Relaxed structures from a DFT study of CF4 adsorbed on 4H-SiC(0001), with one H on each top Si atom

They can include metastable forms and reference structures, such as a clean host or a free molecule. Learned potentials proposed many of the starting structures, and made any amorphous part.

A slab (C49F4H24Si48), relaxed in r2SCAN+rVV10 with the first 36 atoms held:
125
Lattice="10.6518 0 0 -5.3259 9.2248 0 0 0 28" pbc="T T F"
H 0 0 5
H 5.326 0 5
H 2.663 1.537 5
H 7.989 1.537 5
H 0 3.075 5
H 5.326 3.075 5
H -2.663 4.612 5
H 2.663 4.612 5
H 0 6.15 5
H 5.326 6.15 5
H -2.663 7.687 5
H 2.663 7.687 5
C 0 0 6.098
C 5.326 0 6.098
C 2.663 1.537 6.098
C 7.989 1.537 6.098
C 0 3.075 6.098
C 5.326 3.075 6.098
C -2.663 4.612 6.098
C 2.663 4.612 6.098
C 0 6.15 6.098
C 5.326 6.15 6.098
C -2.663 7.687 6.098
C 2.663 7.687 6.098
Si 3.551 0 6.729
Si 8.877 0 6.729
Si 0.888 1.537 6.729
Si 6.213 1.537 6.729
Si -1.775 3.075 6.729
Si 3.551 3.075 6.729
Si 0.888 4.612 6.729
Si 6.213 4.612 6.729
Si -1.775 6.15 6.729
Si 3.551 6.15 6.729
Si -4.438 7.687 6.729
Si 0.888 7.687 6.729
C 3.551 0 8.617
C 8.877 0 8.617
C 0.888 1.537 8.617
C 6.214 1.537 8.617
C -1.775 3.075 8.617
C 3.551 3.075 8.617
C 0.888 4.612 8.617
C 6.214 4.612 8.617
C -1.775 6.15 8.617
C 3.551 6.15 8.617
C -4.438 7.687 8.617
C 0.888 7.687 8.617
Si 0 0 9.246
Si 5.326 0 9.246
Si 2.663 1.537 9.246
Si 7.989 1.537 9.246
Si 0 3.075 9.246
Si 5.326 3.075 9.246
Si -2.663 4.612 9.246
Si 2.663 4.612 9.246
Si 0 6.15 9.246
Si 5.326 6.15 9.246
Si -2.663 7.687 9.246
Si 2.663 7.687 9.246
C 0 0 11.13
C 5.326 0 11.13
C 2.663 1.537 11.13
C 7.989 1.537 11.13
C 0 3.075 11.129
C 5.326 3.075 11.13
C -2.663 4.612 11.129
C 2.663 4.612 11.13
C 0 6.15 11.129
C 5.326 6.15 11.13
C -2.663 7.687 11.129
C 2.663 7.687 11.13
Si 1.775 0 11.764
Si 7.101 0 11.764
Si -0.887 1.537 11.764
Si 4.439 1.537 11.764
Si 1.776 3.075 11.764
Si 7.101 3.075 11.764
Si -0.887 4.612 11.763
Si 4.438 4.612 11.764
Si -3.551 6.15 11.763
Si 1.776 6.15 11.764
Si -0.887 7.687 11.763
Si 4.438 7.687 11.764
C 1.775 0 13.655
C 7.101 0 13.657
C -0.887 1.538 13.657
C 4.439 1.537 13.657
C 1.775 3.075 13.657
C 7.101 3.075 13.655
C -0.887 4.612 13.655
C 4.439 4.612 13.657
C -3.55 6.15 13.655
C 1.776 6.15 13.656
C -0.887 7.687 13.655
C 4.439 7.687 13.657
Si 0.001 0 14.273
Si 5.326 -0.001 14.274
Si 2.663 1.537 14.273
Si 7.989 1.538 14.273
Si 0 3.075 14.274
Si 5.326 3.075 14.273
Si -2.663 4.612 14.271
Si 2.663 4.612 14.273
Si 0 6.15 14.271
Si 5.327 6.15 14.274
Si -2.663 7.687 14.271
Si 2.663 7.687 14.273
H 0.002 0 15.764
H 2.663 1.536 15.764
H 7.989 1.539 15.764
H -0.001 3.077 15.764
H 5.328 3.075 15.764
H 2.662 4.613 15.764
H 7.988 4.61 15.76
H 0.003 6.149 15.76
H 5.329 6.15 15.764
H -2.664 7.689 15.76
H 2.662 7.686 15.764
H -0.001 9.222 15.764
F -1.15 5.067 18.171
F -3.021 6.151 18.164
F -1.146 7.23 18.167
C -1.774 6.15 18.608
F -1.777 6.152 19.931

A slab (C49F4H24Si48), relaxed in r2SCAN+rVV10 with the first 36 atoms held:
125
Lattice="10.6518 0 0 -5.3259 9.2248 0 0 0 28" pbc="T T F"
H 0 0 5
H 5.326 0 5
H 2.663 1.537 5
H 7.989 1.537 5
H 0 3.075 5
H 5.326 3.075 5
H -2.663 4.612 5
H 2.663 4.612 5
H 0 6.15 5
H 5.326 6.15 5
H -2.663 7.687 5
H 2.663 7.687 5
C 0 0 6.098
C 5.326 0 6.098
C 2.663 1.537 6.098
C 7.989 1.537 6.098
C 0 3.075 6.098
C 5.326 3.075 6.098
C -2.663 4.612 6.098
C 2.663 4.612 6.098
C 0 6.15 6.098
C 5.326 6.15 6.098
C -2.663 7.687 6.098
C 2.663 7.687 6.098
Si 3.551 0 6.729
Si 8.877 0 6.729
Si 0.888 1.537 6.729
Si 6.213 1.537 6.729
Si -1.775 3.075 6.729
Si 3.551 3.075 6.729
Si 0.888 4.612 6.729
Si 6.213 4.612 6.729
Si -1.775 6.15 6.729
Si 3.551 6.15 6.729
Si -4.438 7.687 6.729
Si 0.888 7.687 6.729
C 3.551 0 8.617
C 8.877 0 8.617
C 0.888 1.537 8.617
C 6.214 1.537 8.617
C -1.775 3.075 8.617
C 3.551 3.075 8.617
C 0.888 4.612 8.617
C 6.214 4.612 8.617
C -1.775 6.15 8.617
C 3.551 6.15 8.617
C -4.438 7.687 8.617
C 0.888 7.687 8.617
Si 0 0 9.246
Si 5.326 0 9.246
Si 2.663 1.537 9.246
Si 7.989 1.538 9.246
Si 0 3.075 9.246
Si 5.326 3.075 9.246
Si -2.663 4.612 9.246
Si 2.663 4.612 9.246
Si 0 6.15 9.246
Si 5.326 6.15 9.246
Si -2.663 7.687 9.246
Si 2.663 7.687 9.246
C 0 0 11.13
C 5.326 0 11.129
C 2.663 1.538 11.129
C 7.989 1.538 11.13
C 0 3.075 11.13
C 5.326 3.075 11.13
C -2.663 4.612 11.129
C 2.663 4.612 11.13
C 0 6.15 11.129
C 5.326 6.15 11.13
C -2.663 7.687 11.129
C 2.663 7.687 11.129
Si 1.775 0 11.764
Si 7.101 0 11.764
Si -0.887 1.537 11.764
Si 4.438 1.538 11.764
Si 1.776 3.075 11.765
Si 7.101 3.075 11.765
Si -0.887 4.612 11.764
Si 4.438 4.612 11.765
Si -3.551 6.15 11.764
Si 1.776 6.15 11.764
Si -0.887 7.687 11.764
Si 4.438 7.687 11.765
C 1.775 0 13.656
C 7.102 0 13.656
C -0.887 1.537 13.657
C 4.438 1.538 13.656
C 1.776 3.075 13.657
C 7.102 3.075 13.657
C -0.888 4.612 13.656
C 4.438 4.612 13.657
C -3.551 6.15 13.655
C 1.776 6.15 13.656
C -0.888 7.687 13.656
C 4.438 7.687 13.657
Si 0 0 14.273
Si 5.326 0 14.272
Si 2.663 1.537 14.274
Si 7.989 1.537 14.274
Si 0 3.075 14.274
Si 5.326 3.075 14.274
Si -2.662 4.613 14.274
Si 2.663 4.612 14.274
Si 0 6.15 14.272
Si 5.326 6.15 14.273
Si -2.663 7.687 14.271
Si 2.662 7.687 14.274
H 0.002 0 15.764
H 5.328 0.002 15.761
H 2.665 1.535 15.764
H 7.988 1.536 15.764
H -0.001 3.076 15.764
H 5.325 3.074 15.764
H -2.662 4.615 15.764
H 2.663 4.614 15.764
H 0.002 6.149 15.762
H 5.328 6.15 15.764
H -2.667 7.686 15.761
H 2.66 7.688 15.764
F -1.508 6.659 18.206
F 0.338 7.786 18.229
F -1.561 8.821 18.163
C -0.921 7.764 18.64
F -0.953 7.79 19.963

A slab (C49F4H24Si48), relaxed in r2SCAN+rVV10 with the first 36 atoms held:
125
Lattice="10.6518 0 0 -5.3259 9.2248 0 0 0 28" pbc="T T F"
H 0 0 5
H 5.326 0 5
H 2.663 1.537 5
H 7.989 1.537 5
H 0 3.075 5
H 5.326 3.075 5
H -2.663 4.612 5
H 2.663 4.612 5
H 0 6.15 5
H 5.326 6.15 5
H -2.663 7.687 5
H 2.663 7.687 5
C 0 0 6.098
C 5.326 0 6.098
C 2.663 1.537 6.098
C 7.989 1.537 6.098
C 0 3.075 6.098
C 5.326 3.075 6.098
C -2.663 4.612 6.098
C 2.663 4.612 6.098
C 0 6.15 6.098
C 5.326 6.15 6.098
C -2.663 7.687 6.098
C 2.663 7.687 6.098
Si 3.551 0 6.729
Si 8.877 0 6.729
Si 0.888 1.537 6.729
Si 6.213 1.537 6.729
Si -1.775 3.075 6.729
Si 3.551 3.075 6.729
Si 0.888 4.612 6.729
Si 6.213 4.612 6.729
Si -1.775 6.15 6.729
Si 3.551 6.15 6.729
Si -4.438 7.687 6.729
Si 0.888 7.687 6.729
C 3.551 0 8.617
C 8.877 0 8.617
C 0.888 1.537 8.617
C 6.213 1.537 8.617
C -1.775 3.075 8.617
C 3.551 3.075 8.617
C 0.887 4.612 8.617
C 6.213 4.612 8.617
C -1.775 6.15 8.617
C 3.55 6.15 8.617
C -4.438 7.687 8.617
C 0.888 7.687 8.617
Si 0 0 9.246
Si 5.326 0 9.245
Si 2.663 1.537 9.245
Si 7.989 1.537 9.245
Si 0 3.075 9.246
Si 5.326 3.075 9.245
Si -2.663 4.612 9.245
Si 2.663 4.612 9.245
Si 0 6.15 9.246
Si 5.326 6.15 9.245
Si -2.663 7.687 9.245
Si 2.663 7.687 9.245
C 0 0 11.129
C 5.326 -0.001 11.129
C 2.662 1.537 11.129
C 7.989 1.537 11.129
C 0 3.075 11.129
C 5.326 3.075 11.128
C -2.663 4.612 11.128
C 2.662 4.612 11.129
C 0 6.15 11.129
C 5.325 6.15 11.128
C -2.663 7.687 11.129
C 2.662 7.687 11.129
Si 1.775 0 11.764
Si 7.101 0 11.763
Si -0.888 1.537 11.764
Si 4.438 1.537 11.763
Si 1.775 3.075 11.764
Si 7.101 3.075 11.763
Si -0.888 4.612 11.763
Si 4.438 4.612 11.762
Si -3.551 6.15 11.763
Si 1.775 6.149 11.764
Si -0.888 7.687 11.764
Si 4.438 7.687 11.763
C 1.775 0 13.656
C 7.101 0 13.656
C -0.888 1.537 13.656
C 4.438 1.537 13.654
C 1.775 3.075 13.656
C 7.101 3.075 13.655
C -0.889 4.612 13.656
C 4.437 4.612 13.654
C -3.551 6.149 13.655
C 1.775 6.149 13.656
C -0.888 7.687 13.656
C 4.437 7.687 13.655
Si 5.325 0 14.273
Si 10.651 -0.001 14.273
Si 2.663 1.537 14.273
Si 7.988 1.538 14.273
Si -0.001 3.075 14.273
Si 5.325 3.074 14.269
Si 2.663 4.612 14.273
Si 7.988 4.612 14.272
Si -0.001 6.149 14.273
Si 5.325 6.149 14.27
Si -2.664 7.686 14.273
Si 2.662 7.687 14.273
H 5.325 0.002 15.763
H 2.665 1.538 15.763
H 7.987 1.539 15.764
H -0.001 3.075 15.764
H 5.324 3.071 15.758
H 2.665 4.612 15.763
H 7.987 4.611 15.763
H -0.001 6.149 15.764
H 5.321 6.15 15.759
H -2.666 7.684 15.764
H 2.663 7.687 15.763
H 5.325 9.223 15.763
F 6.619 3.405 18.237
F 4.733 4.461 18.15
F 6.591 5.567 18.215
C 5.963 4.482 18.641
F 5.91 4.495 19.963

A slab (C49F4H24Si48), relaxed in r2SCAN+rVV10 with the first 36 atoms held:
125
Lattice="10.6518 0 0 -5.3259 9.2248 0 0 0 28" pbc="T T F"
H 0 0 5
H 5.326 0 5
H 2.663 1.537 5
H 7.989 1.537 5
H 0 3.075 5
H 5.326 3.075 5
H -2.663 4.612 5
H 2.663 4.612 5
H 0 6.15 5
H 5.326 6.15 5
H -2.663 7.687 5
H 2.663 7.687 5
C 0 0 6.098
C 5.326 0 6.098
C 2.663 1.537 6.098
C 7.989 1.537 6.098
C 0 3.075 6.098
C 5.326 3.075 6.098
C -2.663 4.612 6.098
C 2.663 4.612 6.098
C 0 6.15 6.098
C 5.326 6.15 6.098
C -2.663 7.687 6.098
C 2.663 7.687 6.098
Si 3.551 0 6.729
Si 8.877 0 6.729
Si 0.888 1.537 6.729
Si 6.213 1.537 6.729
Si -1.775 3.075 6.729
Si 3.551 3.075 6.729
Si 0.888 4.612 6.729
Si 6.213 4.612 6.729
Si -1.775 6.15 6.729
Si 3.551 6.15 6.729
Si -4.438 7.687 6.729
Si 0.888 7.687 6.729
C 3.551 0 8.617
C 8.877 0 8.617
C 0.888 1.537 8.617
C 6.214 1.537 8.617
C -1.775 3.075 8.617
C 3.551 3.075 8.617
C 0.888 4.612 8.617
C 6.214 4.612 8.617
C -1.775 6.15 8.617
C 3.551 6.15 8.617
C -4.438 7.687 8.617
C 0.888 7.687 8.617
Si 0 0 9.246
Si 5.326 0 9.246
Si 2.663 1.538 9.246
Si 7.989 1.537 9.246
Si 0 3.075 9.246
Si 5.326 3.075 9.246
Si -2.663 4.612 9.246
Si 2.663 4.613 9.246
Si 0 6.15 9.246
Si 5.326 6.15 9.246
Si -2.663 7.687 9.246
Si 2.663 7.687 9.246
C 0 0 11.129
C 5.326 0 11.13
C 2.663 1.538 11.129
C 7.989 1.537 11.129
C 0 3.075 11.129
C 5.326 3.075 11.13
C -2.663 4.612 11.13
C 2.663 4.613 11.13
C 0 6.15 11.13
C 5.326 6.15 11.129
C -2.663 7.687 11.129
C 2.663 7.687 11.129
Si 1.776 0 11.763
Si 7.101 0 11.764
Si -0.888 1.538 11.762
Si 4.439 1.538 11.764
Si 1.775 3.075 11.764
Si 7.101 3.075 11.764
Si -0.887 4.612 11.765
Si 4.439 4.612 11.764
Si -3.55 6.15 11.764
Si 1.776 6.15 11.765
Si -0.888 7.687 11.765
Si 4.438 7.687 11.763
C 1.776 0 13.655
C 7.102 0 13.657
C -0.888 1.538 13.654
C 4.439 1.538 13.656
C 1.775 3.075 13.656
C 7.102 3.075 13.657
C -0.887 4.612 13.657
C 4.439 4.613 13.657
C -3.55 6.15 13.657
C 1.776 6.15 13.657
C -0.888 7.687 13.657
C 4.438 7.687 13.654
Si 0 0 14.266
Si 5.326 0 14.274
Si 2.663 1.538 14.273
Si 7.99 1.537 14.273
Si 0 3.074 14.273
Si 5.326 3.075 14.273
Si -2.663 4.612 14.274
Si 2.663 4.612 14.274
Si 0 6.15 14.274
Si 5.326 6.15 14.273
Si -2.664 7.688 14.274
Si 2.664 7.688 14.274
H 5.327 0 15.764
H 10.649 0 15.752
H 2.663 1.537 15.763
H 7.993 1.537 15.764
H 0 3.069 15.764
H 5.326 3.075 15.764
H -2.663 4.612 15.764
H 2.663 4.612 15.764
H 0 6.15 15.764
H 5.325 6.152 15.764
H -2.667 7.69 15.765
H 2.668 7.689 15.764
F 1.269 0.538 18.171
F 9.782 0.848 18.272
F 5.259 8.064 18.255
C 0.132 0.08 18.673
F 0.197 0.094 19.995
